Relaxed structures from a DFT study of these cases:
- the reaction MoO2Cl2 → MoCl* + O* + O* + Cl* (in which further bonds part too) on bare W(110)
- the reaction MoO2Cl2 → MoO2Cl* + Cl* on bare W(110)
- MoO2Cl2 adsorbed on bare W(110)

They can include metastable forms and reference structures, such as a clean host or a free molecule. Learned potentials proposed many of the starting structures, and made any amorphous part.

A slab (Cl2MoO2W64), relaxed in r2SCAN+rVV10 with the first 32 atoms held:
69
Lattice="10.9511 0 0 -3.6504 10.3248 0 0 0 25" pbc="T T F"
W 0.913 1.291 6
W 3.65 1.291 6
W 6.388 1.291 6
W 9.126 1.291 6
W 0 3.872 6
W 2.738 3.872 6
W 5.476 3.872 6
W 8.213 3.872 6
W -0.913 6.453 6
W 1.825 6.453 6
W 4.563 6.453 6
W 7.301 6.453 6
W -1.825 9.034 6
W 0.913 9.034 6
W 3.65 9.034 6
W 6.388 9.034 6
W 0 0 8.235
W 2.738 0 8.235
W 5.476 0 8.235
W 8.213 0 8.235
W -0.913 2.581 8.235
W 1.825 2.581 8.235
W 4.563 2.581 8.235
W 7.301 2.581 8.235
W -1.825 5.162 8.235
W 0.913 5.162 8.235
W 3.65 5.162 8.235
W 6.388 5.162 8.235
W -2.738 7.744 8.235
W 0 7.744 8.235
W 2.738 7.744 8.235
W 5.476 7.744 8.235
W 0.903 1.281 10.479
W 3.645 1.29 10.479
W 6.375 1.305 10.478
W 9.122 1.294 10.481
W 2.702 3.846 10.461
W -0.012 3.861 10.472
W 5.484 3.866 10.463
W 8.196 3.88 10.478
W -0.896 6.436 10.479
W 1.835 6.446 10.487
W 4.575 6.496 10.46
W 7.3 6.458 10.479
W -1.822 9.032 10.471
W 0.934 9.025 10.48
W 3.656 9.049 10.472
W 6.394 9.046 10.478
W 3.666 5.152 12.503
W 5.46 0.027 12.628
W 8.203 0.002 12.622
W 10.938 0.009 12.632
W 7.274 2.6 12.642
W 10.033 2.59 12.622
W 9.096 5.168 12.628
W -2.731 7.749 12.62
W -0.02 7.757 12.609
W -0.916 10.317 12.62
W 1.821 2.563 12.664
W 4.576 2.562 12.704
W 6.411 5.157 12.704
W 5.491 7.753 12.664
W 0.84 5.156 12.836
W 2.72 7.814 12.835
Mo 2.855 5.721 14.74
O 1.086 5.172 14.779
O 2.784 7.573 14.778
Cl 3.327 3.059 14.886
Cl 5.523 6.168 14.884

A slab (Cl2MoO2W64), relaxed in r2SCAN+rVV10 with the first 32 atoms held:
69
Lattice="10.9511 0 0 -3.6504 10.3248 0 0 0 25" pbc="T T F"
W 0.913 1.291 6
W 3.65 1.291 6
W 6.388 1.291 6
W 9.126 1.291 6
W 0 3.872 6
W 2.738 3.872 6
W 5.476 3.872 6
W 8.213 3.872 6
W -0.913 6.453 6
W 1.825 6.453 6
W 4.563 6.453 6
W 7.301 6.453 6
W -1.825 9.034 6
W 0.913 9.034 6
W 3.65 9.034 6
W 6.388 9.034 6
W 0 0 8.235
W 2.738 0 8.235
W 5.476 0 8.235
W 8.213 0 8.235
W -0.913 2.581 8.235
W 1.825 2.581 8.235
W 4.563 2.581 8.235
W 7.301 2.581 8.235
W -1.825 5.162 8.235
W 0.913 5.162 8.235
W 3.65 5.162 8.235
W 6.388 5.162 8.235
W -2.738 7.744 8.235
W 0 7.744 8.235
W 2.738 7.744 8.235
W 5.476 7.744 8.235
W 5.461 3.839 10.436
W 0.917 1.296 10.475
W 3.668 1.288 10.48
W 6.393 1.281 10.488
W 9.128 1.288 10.464
W -0.027 3.887 10.485
W 2.731 3.872 10.472
W 8.213 3.874 10.469
W 4.564 6.441 10.474
W -0.912 6.458 10.472
W 1.827 6.451 10.468
W 7.307 6.454 10.491
W 0.919 9.026 10.469
W 3.67 9.017 10.494
W 6.394 9.038 10.489
W -1.809 9.062 10.456
W 7.344 2.542 12.629
W 1.826 2.592 12.611
W 4.513 2.624 12.629
W 10.035 2.559 12.627
W 6.354 5.119 12.606
W 0.925 5.166 12.637
W 3.645 5.171 12.626
W -2.692 7.723 12.623
W 0.049 7.709 12.617
W 2.746 7.759 12.644
W -0.891 10.3 12.643
W 4.61 10.287 12.642
W 10.91 0.045 12.65
W 1.821 10.287 12.674
W -1.79 5.142 12.96
W 5.452 7.73 12.975
Cl 5.818 1.708 14.542
Mo 7.254 6.324 14.578
Cl -2.356 9.649 14.603
O 8.871 5.289 14.835
O 5.809 7.592 14.837

A slab (Cl2MoO2W64), relaxed in r2SCAN+rVV10 with the first 32 atoms held:
69
Lattice="10.9511 0 0 -3.6504 10.3248 0 0 0 25" pbc="T T F"
W 0.913 1.291 6
W 3.65 1.291 6
W 6.388 1.291 6
W 9.126 1.291 6
W 0 3.872 6
W 2.738 3.872 6
W 5.476 3.872 6
W 8.213 3.872 6
W -0.913 6.453 6
W 1.825 6.453 6
W 4.563 6.453 6
W 7.301 6.453 6
W -1.825 9.034 6
W 0.913 9.034 6
W 3.65 9.034 6
W 6.388 9.034 6
W 0 0 8.235
W 2.738 0 8.235
W 5.476 0 8.235
W 8.213 0 8.235
W -0.913 2.581 8.235
W 1.825 2.581 8.235
W 4.563 2.581 8.235
W 7.301 2.581 8.235
W -1.825 5.162 8.235
W 0.913 5.162 8.235
W 3.65 5.162 8.235
W 6.388 5.162 8.235
W -2.738 7.744 8.235
W 0 7.744 8.235
W 2.738 7.744 8.235
W 5.476 7.744 8.235
W 0.867 1.241 10.419
W 3.661 1.292 10.455
W 6.372 1.312 10.484
W 9.114 1.286 10.486
W 0.001 3.863 10.499
W 2.766 3.91 10.462
W 5.474 3.88 10.496
W 8.233 3.862 10.511
W -0.908 6.436 10.494
W 7.306 6.446 10.477
W 1.846 6.469 10.464
W 4.581 6.458 10.478
W -1.831 9.023 10.476
W 0.907 9.04 10.46
W 3.65 9.043 10.488
W 6.385 9.019 10.488
W 1.851 2.47 12.48
W 5.447 0.018 12.634
W 8.207 0.01 12.622
W 7.274 2.577 12.644
W 6.393 5.155 12.642
W -2.728 7.715 12.647
W 5.48 7.733 12.627
W 0 7.78 12.629
W 2.733 7.793 12.602
W -0.896 10.283 12.626
W 3.64 5.181 12.728
W 9.1 5.182 12.707
W 0.91 5.257 12.713
W -3.635 10.32 12.658
W 4.553 2.55 12.801
W 10.022 2.56 12.794
O -0.48 4.296 14.023
O 2.331 5.205 14.287
Mo 1.439 3.414 14.553
Cl -0.233 1.487 15.025
Cl 3.723 2.701 15.249

A slab (Cl2MoO2W64), relaxed in r2SCAN+rVV10 with the first 32 atoms held:
69
Lattice="10.9511 0 0 -3.6504 10.3248 0 0 0 25" pbc="T T F"
W 0.913 1.291 6
W 3.65 1.291 6
W 6.388 1.291 6
W 9.126 1.291 6
W 0 3.872 6
W 2.738 3.872 6
W 5.476 3.872 6
W 8.213 3.872 6
W -0.913 6.453 6
W 1.825 6.453 6
W 4.563 6.453 6
W 7.301 6.453 6
W -1.825 9.034 6
W 0.913 9.034 6
W 3.65 9.034 6
W 6.388 9.034 6
W 0 0 8.235
W 2.738 0 8.235
W 5.476 0 8.235
W 8.213 0 8.235
W -0.913 2.581 8.235
W 1.825 2.581 8.235
W 4.563 2.581 8.235
W 7.301 2.581 8.235
W -1.825 5.162 8.235
W 0.913 5.162 8.235
W 3.65 5.162 8.235
W 6.388 5.162 8.235
W -2.738 7.744 8.235
W 0 7.744 8.235
W 2.738 7.744 8.235
W 5.476 7.744 8.235
W 0.921 1.279 10.477
W 3.642 1.302 10.476
W 6.389 1.294 10.483
W 9.125 1.288 10.484
W -0.029 3.864 10.467
W 2.744 3.865 10.468
W 5.479 3.874 10.47
W 8.204 3.865 10.466
W -0.913 6.425 10.464
W 7.324 6.432 10.498
W 1.826 6.481 10.465
W 4.539 6.474 10.498
W -1.831 9.041 10.467
W 0.942 9.042 10.467
W 3.66 9.041 10.466
W 6.385 9.032 10.47
W 5.498 0.012 12.589
W 4.582 2.594 12.634
W 7.31 2.612 12.631
W 10.017 2.57 12.59
W 0.938 5.135 12.576
W 3.709 5.145 12.607
W 6.415 5.157 12.645
W 5.448 7.748 12.644
W -0.027 7.773 12.576
W 8.155 7.759 12.603
W 4.555 10.294 12.631
W 7.282 10.311 12.634
W 2.703 0.015 12.679
W 1.861 2.564 12.675
W 2.711 7.723 13.046
W -1.796 5.184 13.052
Mo 0.458 6.46 14.651
O -1.361 5.519 14.812
O 2.277 7.39 14.809
Cl 1.528 4.176 14.887
Cl -0.584 8.755 14.89

A slab (Cl2MoO2W64), relaxed in r2SCAN+rVV10 with the first 32 atoms held:
69
Lattice="10.9511 0 0 -3.6504 10.3248 0 0 0 25" pbc="T T F"
W 0.913 1.291 6
W 3.65 1.291 6
W 6.388 1.291 6
W 9.126 1.291 6
W 0 3.872 6
W 2.738 3.872 6
W 5.476 3.872 6
W 8.213 3.872 6
W -0.913 6.453 6
W 1.825 6.453 6
W 4.563 6.453 6
W 7.301 6.453 6
W -1.825 9.034 6
W 0.913 9.034 6
W 3.65 9.034 6
W 6.388 9.034 6
W 0 0 8.235
W 2.738 0 8.235
W 5.476 0 8.235
W 8.213 0 8.235
W -0.913 2.581 8.235
W 1.825 2.581 8.235
W 4.563 2.581 8.235
W 7.301 2.581 8.235
W -1.825 5.162 8.235
W 0.913 5.162 8.235
W 3.65 5.162 8.235
W 6.388 5.162 8.235
W -2.738 7.744 8.235
W 0 7.744 8.235
W 2.738 7.744 8.235
W 5.476 7.744 8.235
W 0.903 1.285 10.465
W 3.624 1.288 10.464
W 6.382 1.296 10.472
W 9.123 1.298 10.47
W 0.018 3.856 10.494
W 2.749 3.855 10.508
W 5.48 3.889 10.478
W 8.2 3.882 10.491
W -0.912 6.449 10.473
W 1.824 6.453 10.477
W 4.578 6.466 10.456
W 7.307 6.453 10.476
W -1.828 9.031 10.478
W 0.922 9.03 10.469
W 3.651 9.043 10.461
W 6.39 9.037 10.481
W 0 0.021 12.625
W 8.209 -0.001 12.632
W -0.902 2.586 12.637
W 7.344 2.556 12.622
W -1.83 5.18 12.637
W 3.669 5.166 12.61
W -2.737 7.751 12.634
W -0.032 7.757 12.628
W 5.484 7.765 12.601
W -0.921 10.314 12.602
W 1.841 10.269 12.623
W 4.624 2.491 12.717
W 0.864 5.217 12.653
W 2.726 7.758 12.652
W 6.398 5.186 12.778
W 1.805 2.577 12.885
O 4.894 2.37 14.695
Mo 3.672 3.757 14.738
Cl 2.409 6.064 14.74
O 2.036 2.83 14.804
Cl 5.777 5.236 15.211

A slab (Cl2MoO2W64), relaxed in r2SCAN+rVV10 with the first 32 atoms held:
69
Lattice="10.9511 0 0 -3.6504 10.3248 0 0 0 25" pbc="T T F"
W 0.913 1.291 6
W 3.65 1.291 6
W 6.388 1.291 6
W 9.126 1.291 6
W 0 3.872 6
W 2.738 3.872 6
W 5.476 3.872 6
W 8.213 3.872 6
W -0.913 6.453 6
W 1.825 6.453 6
W 4.563 6.453 6
W 7.301 6.453 6
W -1.825 9.034 6
W 0.913 9.034 6
W 3.65 9.034 6
W 6.388 9.034 6
W 0 0 8.235
W 2.738 0 8.235
W 5.476 0 8.235
W 8.213 0 8.235
W -0.913 2.581 8.235
W 1.825 2.581 8.235
W 4.563 2.581 8.235
W 7.301 2.581 8.235
W -1.825 5.162 8.235
W 0.913 5.162 8.235
W 3.65 5.162 8.235
W 6.388 5.162 8.235
W -2.738 7.744 8.235
W 0 7.744 8.235
W 2.738 7.744 8.235
W 5.476 7.744 8.235
W 0.91 1.291 10.489
W 3.625 1.28 10.459
W 6.376 1.287 10.471
W 9.114 1.297 10.481
W 0.004 3.868 10.474
W 2.746 3.877 10.471
W 5.499 3.862 10.499
W 8.197 3.884 10.486
W 4.581 6.44 10.485
W -0.906 6.456 10.471
W 1.829 6.452 10.472
W 7.308 6.467 10.458
W -1.831 9.038 10.49
W 0.914 9.033 10.477
W 3.652 9.029 10.464
W 6.377 9.035 10.462
W 10.001 2.614 12.628
W 0.917 5.146 12.636
W 3.613 5.144 12.633
W -1.817 5.173 12.61
W -2.731 7.746 12.609
W -0.003 7.739 12.639
W 2.742 7.723 12.63
W 5.473 7.768 12.623
W -0.856 10.29 12.65
W 1.824 10.311 12.619
W 4.577 10.318 12.619
W 10.923 0.006 12.669
W 1.799 2.612 12.67
W 4.56 2.582 12.673
W 7.327 2.519 12.818
W 6.387 5.238 12.803
Cl 1.488 0.897 14.545
O 7.193 2.538 14.802
O 6.211 5.185 14.756
Mo 5.607 3.435 14.868
Cl 4.024 2.859 16.403

A slab (Cl2MoO2W64), relaxed in r2SCAN+rVV10 with the first 32 atoms held:
69
Lattice="10.9511 0 0 -3.6504 10.3248 0 0 0 25" pbc="T T F"
W 0.913 1.291 6
W 3.65 1.291 6
W 6.388 1.291 6
W 9.126 1.291 6
W 0 3.872 6
W 2.738 3.872 6
W 5.476 3.872 6
W 8.213 3.872 6
W -0.913 6.453 6
W 1.825 6.453 6
W 4.563 6.453 6
W 7.301 6.453 6
W -1.825 9.034 6
W 0.913 9.034 6
W 3.65 9.034 6
W 6.388 9.034 6
W 0 0 8.235
W 2.738 0 8.235
W 5.476 0 8.235
W 8.213 0 8.235
W -0.913 2.581 8.235
W 1.825 2.581 8.235
W 4.563 2.581 8.235
W 7.301 2.581 8.235
W -1.825 5.162 8.235
W 0.913 5.162 8.235
W 3.65 5.162 8.235
W 6.388 5.162 8.235
W -2.738 7.744 8.235
W 0 7.744 8.235
W 2.738 7.744 8.235
W 5.476 7.744 8.235
W 0.91 1.297 10.479
W 3.639 1.299 10.485
W 6.376 1.291 10.474
W 9.11 1.277 10.463
W 0.01 3.869 10.475
W 2.744 3.874 10.485
W 5.483 3.865 10.462
W 8.212 3.866 10.472
W -0.904 6.447 10.502
W 7.296 6.449 10.465
W 1.84 6.483 10.459
W 4.566 6.45 10.473
W -1.825 9.041 10.471
W 0.905 9.035 10.487
W 3.648 9.048 10.48
W 6.381 9.037 10.483
W 8.135 0.049 12.635
W 4.568 2.58 12.629
W 7.286 2.609 12.642
W 3.739 5.13 12.637
W 6.414 5.201 12.635
W 8.19 7.744 12.612
W -0.931 10.283 12.635
W 1.806 10.293 12.644
W 7.299 10.317 12.647
W -0.917 2.616 12.666
W 1.001 5.125 12.69
W 9.087 5.22 12.719
W 2.695 7.738 12.667
W 5.491 7.738 12.66
W -0.111 7.752 12.711
W 1.832 2.546 12.777
O 2.467 6.126 13.849
O -0.402 5.849 14.075
Mo 0.085 3.853 14.555
Cl 5.772 9.465 14.564
Cl 1.759 2.391 15.362

A slab (Cl2MoO2W64), relaxed in r2SCAN+rVV10 with the first 32 atoms held:
69
Lattice="10.9511 0 0 -3.6504 10.3248 0 0 0 25" pbc="T T F"
W 0.913 1.291 6
W 3.65 1.291 6
W 6.388 1.291 6
W 9.126 1.291 6
W 0 3.872 6
W 2.738 3.872 6
W 5.476 3.872 6
W 8.213 3.872 6
W -0.913 6.453 6
W 1.825 6.453 6
W 4.563 6.453 6
W 7.301 6.453 6
W -1.825 9.034 6
W 0.913 9.034 6
W 3.65 9.034 6
W 6.388 9.034 6
W 0 0 8.235
W 2.738 0 8.235
W 5.476 0 8.235
W 8.213 0 8.235
W -0.913 2.581 8.235
W 1.825 2.581 8.235
W 4.563 2.581 8.235
W 7.301 2.581 8.235
W -1.825 5.162 8.235
W 0.913 5.162 8.235
W 3.65 5.162 8.235
W 6.388 5.162 8.235
W -2.738 7.744 8.235
W 0 7.744 8.235
W 2.738 7.744 8.235
W 5.476 7.744 8.235
W 8.245 3.932 10.419
W 0.905 1.294 10.46
W 3.643 1.266 10.463
W 6.361 1.251 10.461
W 9.128 1.279 10.455
W 0.009 3.882 10.476
W 2.756 3.873 10.494
W 5.484 3.874 10.499
W 4.578 6.437 10.511
W -0.899 6.461 10.488
W 1.834 6.45 10.477
W 7.301 6.466 10.487
W -1.834 9.032 10.488
W 0.914 9.015 10.478
W 3.643 9.032 10.497
W 6.362 9.043 10.483
W 7.414 2.592 12.479
W 10.925 0.02 12.635
W -0.868 2.579 12.625
W 1.79 2.569 12.629
W 0.942 5.163 12.647
W 0.012 7.743 12.627
W 2.747 7.741 12.642
W 8.202 7.746 12.621
W 5.471 7.769 12.644
W -0.96 10.313 12.602
W 5.453 0.003 12.728
W 4.472 2.552 12.713
W -1.815 5.15 12.659
W 3.624 5.18 12.708
W 8.24 0.019 12.801
W 6.403 5.184 12.792
O 4.918 4.182 14.023
O 4.996 1.231 14.288
Mo 6.39 2.666 14.553
Cl 7.652 4.887 15.022
Cl 7.817 0.747 15.25
